Relaxed surfaces of Ra2CePtO6 (P63/mmc)

Miller indices refer to the conventional cell with roughly a = 6.1 Å, c = 20.4 Å. A slab's termination, or an adsorbate's site, needn't be the most stable one. Unless it was free, the lattice is the bulk crystal's, which may come from another functional.

A (10-10) slab (8 Ce, 48 O, 8 Pt and 16 Ra atoms), relaxed in r2SCAN+U with the first 44 atoms held:
80
Lattice="6.0832 0 0 0 20.2836 0 0 0 27.999" pbc="T T F"
O 1.521 0 10.117
O 4.562 0 10.117
O 1.521 10.142 10.117
O 4.562 10.142 10.117
Ce 3.042 1.313 10.995
Ra 3.042 5.071 10.995
Ce 3.042 8.829 10.995
Ra 3.042 12.948 10.995
Ra 3.042 17.478 10.995
O 0 12.717 11.087
O 0 17.708 11.087
O 0 5.071 11.209
O 1.441 2.575 11.919
O 4.642 2.575 11.919
O 1.441 7.567 11.919
O 4.642 7.567 11.919
O 1.336 15.213 11.98
O 4.747 15.213 11.98
Ra 0 0 12.751
O 3.042 0 12.751
Pt 0 3.704 12.751
Pt 0 6.438 12.751
Ra 0 10.142 12.751
O 3.042 10.142 12.751
Pt 0 13.846 12.751
Pt 0 16.58 12.751
O 1.336 5.071 13.522
O 4.747 5.071 13.522
O 1.441 12.717 13.583
O 4.642 12.717 13.583
O 1.441 17.708 13.583
O 4.642 17.708 13.583
O 0 15.213 14.294
O 0 2.575 14.415
O 0 7.567 14.415
Ra 3.042 2.806 14.507
Ra 3.042 7.336 14.507
Ce 3.042 11.455 14.507
Ra 3.042 15.213 14.507
Ce 3.042 18.97 14.507
O 1.521 0 15.385
O 4.562 0 15.385
O 1.521 10.142 15.385
O 4.562 10.142 15.385
O 1.825 15.343 7.016
O 4.256 15.342 7.019
Pt 3.041 16.81 7.436
Ra 3.05 0.179 7.543
O 6.071 0.432 7.699
Pt 3.039 14.02 7.817
O 1.708 18.046 8.073
O 4.379 18.04 8.08
O 1.588 12.826 8.487
O 4.491 12.828 8.49
Ce 0.001 19.09 9.056
O 3.052 2.522 9.17
Ra 6.082 15.263 9.163
Ce 6.08 11.527 9.282
Ra 6.079 2.468 9.369
O 2.895 7.278 9.474
O 3.036 15.026 9.451
Ra 0.069 7.534 9.574
Ra 6.08 17.68 15.923
O 3.05 17.419 16.028
O 3.039 4.885 16.05
Ra 0 12.61 16.134
Ce 0 1.386 16.221
Ra 0 5.122 16.339
O 3.042 12.663 16.333
Ce 0.001 8.949 16.447
O 1.59 2.686 17.014
O 4.493 2.687 17.014
O 1.708 7.904 17.428
O 4.378 7.903 17.427
Pt 3.042 3.879 17.685
O 0.001 10.575 17.803
Ra 3.042 10.322 17.96
Pt 3.042 6.67 18.066
O 1.827 5.202 18.484
O 4.257 5.201 18.484

A (10-10) slab with CO added as an adsorbate (1 C, 8 Ce, 49 O, 8 Pt and 16 Ra atoms), relaxed in r2SCAN+U with the first 22 atoms held:
82
Lattice="6.0832 0 0 0 20.2836 0 0 0 27.999" pbc="T T F"
O 1.825 15.343 7.015
O 4.256 15.342 7.018
Pt 3.041 16.81 7.436
Ra 3.05 0.179 7.543
O 6.071 0.432 7.699
Pt 3.039 14.02 7.816
O 1.708 18.046 8.072
O 4.379 18.04 8.079
O 1.588 12.826 8.487
O 4.491 12.828 8.489
Ce 0.001 19.09 9.055
O 3.052 2.522 9.17
Ra 6.082 15.263 9.162
Ce 6.08 11.527 9.281
Ra 6.079 2.468 9.369
O 2.895 7.278 9.473
O 3.036 15.026 9.451
Ra 0.069 7.534 9.573
O 1.521 0 10.117
O 4.562 0 10.117
O 1.521 10.142 10.117
O 4.562 10.142 10.117
Ce 3.048 8.816 10.941
Ra 3.044 17.626 10.913
O 0.016 17.652 10.878
Ce 3.042 1.357 10.988
Ra 3.033 12.807 11.057
Ra 3.044 5.08 11.199
O 0.002 5.196 11.241
O 6.064 12.589 11.179
O 1.427 2.65 11.852
O 4.684 2.628 11.862
O 1.305 15.147 11.935
O 4.778 15.176 11.916
O 4.654 7.652 12.035
O 1.395 7.693 12.065
Pt 0.002 16.599 12.598
Pt 0.01 3.746 12.741
Ra 6.076 20.238 12.698
Ra 0.009 10.121 12.829
O 3.07 10.212 12.77
Pt 6.058 13.842 12.79
O 3.013 0.156 12.867
Pt 6.072 6.499 12.876
O 1.426 17.79 13.396
O 4.66 17.813 13.368
O 1.325 5.106 13.548
O 4.76 5.083 13.549
O 4.557 12.828 13.703
O 1.369 12.697 13.755
Ra 3.024 15.348 14.194
O 6.065 15.301 14.226
O 0.029 2.477 14.323
Ra 3.06 2.674 14.407
Ce 3.054 11.404 14.53
Ra 3.014 7.396 14.576
O 6.05 7.57 14.621
Ce 3.018 19.017 14.591
O 4.808 10.424 15.335
O 1.818 9.961 15.547
O 4.698 20.174 15.513
O 1.318 20.084 15.575
O 2.988 4.853 15.948
O 3.119 17.457 15.899
Ra 6.011 17.581 15.896
Ce 0.004 1.364 16.247
Ra 0.011 5.087 16.307
Ra 0.009 12.775 16.281
Ce 6.04 9.003 16.533
O 4.495 2.712 16.924
O 2.945 12.57 16.85
C 2.939 13.886 16.931
O 1.628 2.652 16.962
O 4.012 14.5 17.104
O 4.201 8.047 17.372
Pt 3.043 3.89 17.603
O 1.485 7.897 17.702
O 0.137 10.6 17.876
Pt 2.955 6.692 18.045
Ra 2.837 10.161 18.297
O 4.242 5.261 18.351
O 1.816 5.158 18.458

A (10-10) slab with CO added as an adsorbate (1 C, 8 Ce, 49 O, 8 Pt and 16 Ra atoms), relaxed in r2SCAN+U with the first 22 atoms held:
82
Lattice="6.0832 0 0 0 20.2836 0 0 0 27.999" pbc="T T F"
O 1.825 15.343 7.015
O 4.256 15.342 7.018
Pt 3.041 16.81 7.436
Ra 3.05 0.179 7.543
O 6.071 0.432 7.699
Pt 3.039 14.02 7.816
O 1.708 18.046 8.072
O 4.379 18.04 8.079
O 1.588 12.826 8.487
O 4.491 12.828 8.489
Ce 0.001 19.09 9.055
O 3.052 2.522 9.17
Ra 6.082 15.263 9.162
Ce 6.08 11.527 9.281
Ra 6.079 2.468 9.369
O 2.895 7.278 9.473
O 3.036 15.026 9.451
Ra 0.069 7.534 9.573
O 1.521 0 10.117
O 4.562 0 10.117
O 1.521 10.142 10.117
O 4.562 10.142 10.117
O 0.026 17.673 10.904
Ce 3.044 1.351 11
Ce 3.046 8.814 10.959
Ra 3.047 17.597 10.954
O 6.061 12.646 11.127
Ra 3.028 12.761 11.052
Ra 3.043 5.084 11.177
O 0.002 5.179 11.237
O 1.428 2.636 11.848
O 4.687 2.613 11.855
O 1.319 15.198 11.949
O 4.767 15.239 11.919
O 4.657 7.625 12.028
O 1.391 7.666 12.058
Pt 0.007 16.622 12.624
Pt 0.01 3.732 12.733
Pt 6.048 13.866 12.742
Ra 0.003 20.252 12.69
Ra 0 10.117 12.821
O 3.062 10.174 12.757
O 3.024 0.142 12.898
Pt 6.071 6.479 12.878
O 1.439 17.799 13.436
O 4.671 17.84 13.396
O 4.76 5.059 13.547
O 1.322 5.083 13.55
O 4.56 12.818 13.581
O 1.322 12.68 13.659
Ra 3.014 15.223 14.238
O 6.056 15.285 14.243
O 0.028 2.457 14.309
Ra 3.057 2.774 14.433
Ra 3.025 7.403 14.549
O 6.05 7.541 14.628
Ce 3.032 11.452 14.551
Ce 3.039 18.995 14.613
O 4.887 10.432 15.295
O 1.84 9.862 15.551
O 1.348 20.072 15.618
O 4.718 20.127 15.572
O 3.152 17.356 15.918
Ra 6.046 17.658 15.867
O 2.993 4.871 16.073
Ra 6.01 12.767 16.148
Ce 0.011 1.382 16.233
Ra 0.008 5.103 16.307
O 2.979 12.637 16.342
Ce 6.062 9.038 16.519
O 4.52 2.734 16.913
O 1.606 2.677 16.954
O 4.187 8.113 17.359
Pt 3.045 3.884 17.734
O 1.518 7.982 17.8
O 0.127 10.708 17.809
Pt 2.952 6.751 18.011
Ra 2.891 10.427 18.089
O 4.241 5.351 18.386
O 1.782 5.24 18.48
C 3.104 2.872 19.334
O 3.139 2.225 20.268

A (10-10) slab with H2O added as an adsorbate (8 Ce, 2 H, 49 O, 8 Pt and 16 Ra atoms), relaxed in r2SCAN+U with the first 22 atoms held:
83
Lattice="6.0832 0 0 0 20.2836 0 0 0 27.999" pbc="T T F"
O 1.825 15.343 7.015
O 4.256 15.342 7.018
Pt 3.041 16.81 7.436
Ra 3.05 0.179 7.543
O 6.071 0.432 7.699
Pt 3.039 14.02 7.816
O 1.708 18.046 8.072
O 4.379 18.04 8.079
O 1.588 12.826 8.487
O 4.491 12.828 8.489
Ce 0.001 19.09 9.055
O 3.052 2.522 9.17
Ra 6.082 15.263 9.162
Ce 6.08 11.527 9.281
Ra 6.079 2.468 9.369
O 2.895 7.278 9.473
O 3.036 15.026 9.451
Ra 0.069 7.534 9.573
O 1.521 0 10.117
O 4.562 0 10.117
O 1.521 10.142 10.117
O 4.562 10.142 10.117
O 0.025 17.676 10.908
Ce 3.045 1.347 10.992
Ce 3.045 8.815 10.957
Ra 3.029 12.761 11.05
Ra 3.047 17.587 10.954
O 6.059 12.65 11.123
Ra 3.044 5.088 11.199
O 0.005 5.169 11.246
O 1.434 2.629 11.86
O 4.69 2.602 11.867
O 1.318 15.202 11.946
O 4.763 15.244 11.921
O 4.653 7.619 12.027
O 1.386 7.669 12.061
Pt 0.007 16.624 12.626
Pt 0.015 3.725 12.745
Pt 6.048 13.869 12.737
Ra 0.005 20.247 12.693
Ra 6.076 10.121 12.844
O 3.077 10.157 12.77
O 3.022 0.136 12.895
Pt 6.068 6.476 12.878
O 1.44 17.797 13.441
O 4.673 17.843 13.4
O 4.762 5.053 13.549
O 1.324 5.084 13.553
O 1.324 12.683 13.638
O 4.573 12.809 13.583
Ra 3.012 15.217 14.247
O 6.057 15.284 14.245
O 0.035 2.458 14.333
Ra 3.068 2.682 14.405
Ra 3.017 7.469 14.547
O 6.032 7.546 14.625
Ce 3.023 11.469 14.552
Ce 3.041 18.988 14.612
O 4.836 10.424 15.366
O 1.752 9.901 15.491
O 1.352 20.081 15.615
O 4.718 20.148 15.555
O 3.01 4.876 15.928
O 3.166 17.358 15.92
Ra 6.045 17.657 15.872
Ra 6.025 12.793 16.156
Ce 0.019 1.38 16.26
Ra 0.017 5.106 16.273
O 2.923 12.687 16.298
Ce 6.07 9.027 16.524
O 4.505 2.731 16.934
O 1.64 2.68 16.967
O 4.229 8.116 17.415
Pt 3.055 3.934 17.59
O 1.518 7.967 17.729
O 0.196 10.744 17.869
Pt 2.973 6.761 18.019
Ra 2.91 10.468 18.132
O 4.244 5.317 18.324
O 1.831 5.221 18.415
H 5.587 11.334 19.008
O 4.92 11.82 19.666
H 5.304 11.794 20.543

A (10-10) slab with H2O added as an adsorbate (8 Ce, 2 H, 49 O, 8 Pt and 16 Ra atoms), relaxed in r2SCAN+U with the first 22 atoms held:
83
Lattice="6.0832 0 0 0 20.2836 0 0 0 27.999" pbc="T T F"
O 1.825 15.343 7.015
O 4.256 15.342 7.018
Pt 3.041 16.81 7.436
Ra 3.05 0.179 7.543
O 6.071 0.432 7.699
Pt 3.039 14.02 7.816
O 1.708 18.046 8.072
O 4.379 18.04 8.079
O 1.588 12.826 8.487
O 4.491 12.828 8.489
Ce 0.001 19.09 9.055
O 3.052 2.522 9.17
Ra 6.082 15.263 9.162
Ce 6.08 11.527 9.281
Ra 6.079 2.468 9.369
O 2.895 7.278 9.473
O 3.036 15.026 9.451
Ra 0.069 7.534 9.573
O 1.521 0 10.117
O 4.562 0 10.117
O 1.521 10.142 10.117
O 4.562 10.142 10.117
O 0.024 17.676 10.907
Ce 3.045 1.35 10.994
Ce 3.046 8.814 10.958
Ra 3.028 12.757 11.049
Ra 3.045 17.594 10.951
O 6.061 12.649 11.127
Ra 3.045 5.09 11.188
O 0.005 5.173 11.236
O 1.432 2.629 11.852
O 4.689 2.605 11.863
O 1.318 15.203 11.95
O 4.765 15.242 11.92
O 4.659 7.624 12.025
O 1.392 7.667 12.056
Pt 0.004 16.625 12.626
Pt 0.016 3.731 12.733
Pt 6.047 13.868 12.742
Ra 0.003 20.255 12.688
Ra 6.082 10.111 12.828
O 3.062 10.165 12.766
O 3.023 0.137 12.899
Pt 6.074 6.48 12.874
O 1.434 17.802 13.442
O 4.668 17.841 13.403
O 1.327 5.083 13.544
O 4.766 5.057 13.541
O 4.56 12.819 13.581
O 1.323 12.685 13.657
Ra 3.012 15.222 14.237
O 6.055 15.287 14.245
O 0.044 2.468 14.324
Ra 3.069 2.744 14.417
Ra 3.029 7.421 14.556
O 6.055 7.544 14.627
Ce 3.032 11.458 14.555
Ce 3.035 18.995 14.615
O 4.878 10.432 15.306
O 1.834 9.876 15.557
O 1.347 20.085 15.626
O 4.711 20.141 15.57
O 3.145 17.363 15.928
Ra 6.042 17.657 15.854
O 3.027 4.881 15.972
Ra 6.012 12.763 16.149
Ce 0.004 1.391 16.24
Ra 0.025 5.115 16.273
O 2.982 12.658 16.337
Ce 6.062 9.046 16.542
O 4.514 2.744 16.917
O 1.632 2.653 17.042
O 4.198 8.133 17.396
Pt 3.061 3.935 17.636
O 1.507 7.991 17.814
O 0.125 10.725 17.825
Pt 2.958 6.772 18.036
Ra 2.89 10.436 18.079
O 4.248 5.347 18.335
O 1.821 5.22 18.478
H 2.199 2.264 19.226
O 2.868 2.894 19.545
H 2.363 3.608 19.973

A (10-10) slab with H2O added as an adsorbate (8 Ce, 2 H, 49 O, 8 Pt and 16 Ra atoms), relaxed in r2SCAN+U with the first 22 atoms held:
83
Lattice="6.0832 0 0 0 20.2836 0 0 0 27.999" pbc="T T F"
O 1.825 15.343 7.015
O 4.256 15.342 7.018
Pt 3.041 16.81 7.436
Ra 3.05 0.179 7.543
O 6.071 0.432 7.699
Pt 3.039 14.02 7.816
O 1.708 18.046 8.072
O 4.379 18.04 8.079
O 1.588 12.826 8.487
O 4.491 12.828 8.489
Ce 0.001 19.09 9.055
O 3.052 2.522 9.17
Ra 6.082 15.263 9.162
Ce 6.08 11.527 9.281
Ra 6.079 2.468 9.369
O 2.895 7.278 9.473
O 3.036 15.026 9.451
Ra 0.069 7.534 9.573
O 1.521 0 10.117
O 4.562 0 10.117
O 1.521 10.142 10.117
O 4.562 10.142 10.117
O 0.005 17.717 10.945
Ce 3.045 1.347 10.978
Ce 3.045 8.815 10.96
Ra 3.051 17.539 10.966
Ra 3.034 12.746 11.056
O 6.063 12.656 11.11
O 0.003 5.15 11.236
Ra 3.038 5.099 11.197
O 1.42 2.596 11.868
O 4.676 2.593 11.86
O 1.332 15.245 11.934
O 4.782 15.272 11.938
O 4.657 7.616 12.022
O 1.388 7.656 12.056
Pt 0 3.714 12.737
Pt 6.077 13.879 12.724
Pt 0.025 16.636 12.66
Ra 0.01 20.221 12.701
Ra 6.08 10.127 12.842
O 3.058 10.157 12.764
O 3.081 0.098 12.892
Pt 6.068 6.468 12.873
O 4.755 5.045 13.538
O 1.313 5.064 13.547
O 1.484 17.798 13.485
O 4.645 17.775 13.533
O 1.368 12.706 13.615
O 4.593 12.819 13.575
O 0.039 15.279 14.215
O 6.073 2.448 14.328
Ra 3.092 15.15 14.311
Ra 3.028 2.713 14.394
Ra 3.018 7.479 14.551
O 6.04 7.538 14.619
Ce 3.024 11.45 14.567
Ce 3.045 19.04 14.582
O 4.85 10.409 15.295
O 1.838 9.837 15.548
O 1.406 20.183 15.47
O 4.693 20.072 15.598
O 2.976 4.884 15.922
Ra 0.001 17.512 15.987
Ce 6.076 1.398 16.248
Ra 5.989 12.911 16.194
O 2.78 17.291 16.196
Ra 6.072 5.137 16.274
O 2.911 12.611 16.341
Ce 6.049 9.077 16.542
H 3.346 16.715 16.744
O 4.479 2.726 16.909
O 1.601 2.676 16.958
O 4.755 15.396 16.966
O 4.19 8.118 17.416
Pt 3.022 3.936 17.584
H 4.196 15.006 17.645
O 1.484 7.982 17.822
O 0.116 10.732 17.817
Pt 2.935 6.771 18.028
Ra 2.866 10.444 18.107
O 4.207 5.324 18.307
O 1.798 5.215 18.419

A (10-10) slab (8 Ce, 48 O, 8 Pt and 16 Ra atoms), relaxed in r2SCAN+U with the first 22 atoms held:
80
Lattice="6.0832 0 0 0 20.2836 0 0 0 27.999" pbc="T T F"
O 1.825 15.343 7.015
O 4.256 15.342 7.018
Pt 3.041 16.81 7.436
Ra 3.05 0.179 7.543
O 6.071 0.432 7.699
Pt 3.039 14.02 7.816
O 1.708 18.046 8.072
O 4.379 18.04 8.079
O 1.588 12.826 8.487
O 4.491 12.828 8.489
Ce 0.001 19.09 9.055
O 3.052 2.522 9.17
Ra 6.082 15.263 9.162
Ce 6.08 11.527 9.281
Ra 6.079 2.468 9.369
O 2.895 7.278 9.473
O 3.036 15.026 9.451
Ra 0.069 7.534 9.573
O 1.521 0 10.117
O 4.562 0 10.117
O 1.521 10.142 10.117
O 4.562 10.142 10.117
O 0.028 17.675 10.906
Ce 3.044 1.35 10.992
Ce 3.046 8.815 10.958
Ra 3.047 17.595 10.951
O 6.062 12.648 11.128
Ra 3.027 12.763 11.051
Ra 3.043 5.091 11.199
O 0.002 5.172 11.244
O 1.426 2.627 11.856
O 4.683 2.609 11.865
O 4.766 15.242 11.919
O 4.66 7.628 12.03
O 1.32 15.201 11.951
O 1.394 7.665 12.059
Pt 0.006 16.624 12.626
Pt 0.01 3.728 12.742
Pt 6.047 13.869 12.743
Ra 0.002 20.252 12.691
Ra 6.083 10.118 12.83
O 3.06 10.159 12.773
O 3.018 0.141 12.896
Pt 6.074 6.48 12.88
O 1.438 17.8 13.442
O 4.67 17.843 13.398
O 1.323 5.081 13.551
O 4.763 5.059 13.55
O 4.559 12.818 13.578
O 1.322 12.685 13.658
Ra 3.015 15.22 14.241
O 6.053 15.288 14.245
O 0.029 2.46 14.329
Ra 3.059 2.695 14.403
Ra 3.026 7.475 14.549
O 6.055 7.552 14.63
Ce 3.032 11.462 14.559
Ce 3.036 18.992 14.614
O 4.877 10.429 15.302
O 1.835 9.883 15.563
O 1.346 20.088 15.615
O 4.714 20.142 15.561
O 2.988 4.89 15.925
O 3.17 17.36 15.922
Ra 6.036 17.667 15.864
Ra 6.009 12.773 16.152
Ce 0.009 1.388 16.259
Ra 0.01 5.111 16.27
O 2.985 12.655 16.344
Ce 6.061 9.049 16.543
O 4.492 2.743 16.923
O 1.627 2.687 16.967
O 4.198 8.134 17.408
Pt 3.04 3.946 17.586
O 1.502 8 17.818
O 0.127 10.736 17.815
Pt 2.949 6.777 18.03
Ra 2.888 10.438 18.106
O 4.226 5.338 18.306
O 1.814 5.224 18.425
